Relaxed structures from a DFT study of the aqueous cleavage of the Ge-O bond of Ge(GeH3)3-OGeH3 (a cluster model of germanium's native oxide) by water; 3 further explicit waters

They can include metastable forms and fragments. Learned potentials proposed many of the starting structures.

The reactants' complex (5 Ge, 20 H and 5 O atoms, singlet), relaxed in B3LYP-D4 in a continuum of water:
30
pbc="F F F"
Ge -0.21 3.097 0.026
Ge 0.375 0.878 -0.826
Ge -1.507 -0.326 -1.817
Ge 2.291 0.92 -2.35
O 0.892 -0.147 0.632
Ge 2.279 0.257 1.751
O 0.974 -2.775 -0.117
O -1.305 -0.984 2.084
O -1.624 -3.332 0.572
O -3.224 0.966 1.855
H 1.053 3.938 0.3
H -1.073 3.831 -1.021
H -1.013 2.982 1.339
H -2.665 -0.514 -0.821
H -1.054 -1.707 -2.33
H -2.014 0.501 -3.018
H 1.852 1.49 -3.714
H 3.433 1.797 -1.796
H 2.827 -0.512 -2.56
H 2.034 1.677 2.285
H 2.199 -0.815 2.846
H 3.573 0.17 0.926
H 0.984 -1.817 0.135
H 1.139 -2.78 -1.072
H -0.518 -0.647 1.593
H -1.532 -1.815 1.609
H -0.7 -3.2 0.242
H -2.189 -3.12 -0.187
H -2.539 0.254 1.92
H -2.737 1.732 1.517

The products' complex (5 Ge, 20 H and 5 O atoms, singlet), relaxed in B3LYP-D4 in a continuum of water:
30
pbc="F F F"
Ge -1.826 1.048 -2.735
Ge -1.492 0.336 -0.422
Ge -0.797 -1.999 -0.197
Ge -3.424 0.827 0.997
O 2.301 0.691 -0.691
Ge 2.362 0.548 -2.506
O -0.116 1.408 0.192
O -0.025 1.054 2.902
O 2.864 -1.497 0.763
O 1.67 -1.063 3.174
H -0.897 0.292 -3.704
H -3.287 0.771 -3.143
H -1.554 2.561 -2.862
H -0.495 -2.336 1.277
H -1.939 -2.919 -0.682
H 0.46 -2.301 -1.038
H -3.78 2.328 0.94
H -3.127 0.455 2.467
H -4.649 0.014 0.529
H 3.863 0.524 -2.828
H 1.652 1.776 -3.098
H 1.667 -0.76 -2.918
H 1.395 0.966 -0.376
H -0.051 1.32 1.178
H 0.576 0.276 3.032
H -0.913 0.724 3.11
H 2.393 -2.226 0.331
H 2.662 -0.701 0.198
H 2.384 -0.89 3.805
H 2.123 -1.226 2.306
